Relaxed structures: I41/amd ZrSiO4(110) on Pnma Ca2Ge(100)

3 cells of ZrSiO4(110) on 2 of Ca2Ge(100), with [1-10] along [010]; the film is strained by +3.2% and +0.2% in the plane and −2.2% along its normal. The learned potential PET-MAD placed the film on the substrate, for up to three pairs of terminations. DFT then relaxed up to 6 Å on each side of the interface, with the rest of the substrate held and the rest of the film rigid, and the same atoms of each slab alone.

The strained slab of I41/amd ZrSiO4(110) alone (96 O, 24 Si and 24 Zr atoms), relaxed in r2SCAN+rVV10:
144
Lattice="-9.6456 0 0 -4.8228 -8.9986 0 0 0 32" pbc="T T F"
O -12.665 -6.769 7.082
O -9.058 -6.389 7.081
O -7.842 -3.77 7.082
O -4.235 -3.39 7.081
O -3.019 -0.771 7.082
O -9.058 -0.39 7.081
Si -13.273 -8.079 7.867
Si -8.45 -5.08 7.868
Si -3.628 -2.08 7.867
Zr -8.451 -8.079 8.103
Zr -3.628 -5.08 8.103
Zr -8.451 -2.08 8.103
O -4.627 -7.104 8.798
O -7.452 -6.055 8.798
O -9.449 -4.105 8.798
O -2.629 -3.055 8.799
O -4.627 -1.105 8.798
O -7.452 -0.055 8.799
O -6.937 -8.506 9.46
O -9.965 -7.653 9.46
O -11.76 -5.506 9.46
O -5.142 -4.653 9.46
O -6.937 -2.506 9.461
O -9.965 -1.654 9.46
Si -10.862 -6.58 10.305
Zr -6.039 -6.579 10.28
Zr -10.862 -3.58 10.28
Si -6.04 -3.58 10.305
Zr -6.039 -0.58 10.28
Si -1.217 -0.58 10.305
O -5.17 -8.507 11.152
O -11.732 -7.652 11.151
O -9.993 -5.508 11.152
O -6.909 -4.652 11.151
O -5.17 -2.508 11.152
O -2.086 -1.653 11.151
O -7.584 -7.002 11.715
O -4.495 -6.157 11.715
O -2.761 -4.002 11.715
O -9.318 -3.157 11.715
O -7.584 -1.003 11.715
O -4.495 -0.158 11.715
Zr -13.273 -8.08 12.572
Si -8.45 -8.079 12.573
Zr -8.451 -5.081 12.572
Si -3.627 -5.08 12.573
Si -8.45 -2.08 12.573
Zr -3.628 -2.081 12.572
O -9.331 -7.006 13.424
O -12.392 -6.153 13.422
O -4.508 -4.007 13.424
O -7.569 -3.154 13.422
O -9.331 -1.007 13.424
O -2.746 -0.154 13.422
O -11.743 -8.506 14.008
O -5.159 -7.653 14.009
O -6.92 -5.506 14.008
O -9.981 -4.653 14.009
O -2.098 -2.507 14.008
O -5.159 -1.654 14.009
Zr -10.861 -6.578 14.858
Si -6.04 -6.579 14.857
Si -10.863 -3.579 14.857
Zr -6.038 -3.579 14.858
Si -6.04 -0.58 14.857
Zr -1.215 -0.579 14.858
O -9.986 -8.506 15.71
O -6.918 -7.652 15.709
O -5.163 -5.506 15.71
O -11.741 -4.652 15.709
O -9.986 -2.507 15.71
O -6.918 -1.653 15.709
O -12.396 -7.007 16.291
O -9.329 -6.152 16.293
O -7.573 -4.007 16.291
O -4.506 -3.152 16.293
O -2.75 -1.008 16.291
O -9.329 -0.153 16.293
Si -13.273 -8.079 17.144
Zr -8.451 -8.08 17.143
Si -8.45 -5.08 17.144
Zr -3.628 -5.081 17.143
Zr -8.451 -2.081 17.143
Si -3.627 -2.08 17.144
O -4.508 -7.006 17.994
O -7.569 -6.153 17.992
O -9.331 -4.007 17.994
O -2.746 -3.154 17.992
O -4.508 -1.007 17.994
O -7.569 -0.154 17.992
O -6.92 -8.506 18.578
O -9.981 -7.653 18.579
O -11.743 -5.506 18.578
O -5.159 -4.653 18.579
O -6.92 -2.507 18.578
O -9.981 -1.654 18.579
Si -10.863 -6.579 19.428
Zr -6.038 -6.578 19.428
Zr -10.861 -3.579 19.428
Si -6.04 -3.579 19.428
Zr -6.038 -0.579 19.428
Si -1.217 -0.58 19.428
O -5.176 -8.5 20.286
O -11.728 -7.657 20.286
O -9.998 -5.5 20.286
O -6.905 -4.657 20.286
O -5.176 -2.501 20.286
O -2.082 -1.658 20.286
O -7.585 -7.004 20.849
O -4.493 -6.153 20.849
O -2.762 -4.005 20.849
O -9.316 -3.153 20.849
O -7.585 -1.005 20.849
O -4.493 -0.154 20.849
Zr -13.274 -8.08 21.724
Si -8.45 -8.078 21.697
Zr -8.451 -5.08 21.724
Si -3.628 -5.079 21.697
Si -8.45 -2.079 21.697
Zr -3.628 -2.08 21.724
O -9.353 -7.009 22.543
O -12.372 -6.148 22.544
O -4.53 -4.01 22.543
O -7.549 -3.149 22.544
O -9.353 -1.01 22.543
O -2.727 -0.149 22.544
O -11.866 -8.609 23.207
O -5.042 -7.549 23.202
O -7.043 -5.609 23.207
O -9.864 -4.55 23.202
O -2.22 -2.61 23.207
O -5.042 -1.55 23.202
Zr -10.863 -6.58 23.891
Zr -6.04 -3.581 23.891
Zr -1.217 -0.581 23.891
Si -6.039 -6.579 24.142
Si -10.862 -3.58 24.142
Si -6.039 -0.58 24.142
O -10.267 -8.266 24.932
O -6.63 -7.894 24.934
O -5.444 -5.266 24.932
O -11.453 -4.894 24.934
O -10.267 -2.267 24.932
O -6.63 -1.894 24.934
